Relaxed crystal structures

CoTeCl (C2/m), relaxed in r2SCAN+rVV10:
{"group": "C2/m", "cell": {"a": 13.084, "b": 3.502, "c": 6.285, "beta": 116.68}, "sites": [["Co", "4i", 0.2504, 0, 0.239], ["Te", "4i", 0.1365, 0, 0.4695], ["Cl", "4i", 0.3589, 0, 0.0249]]}
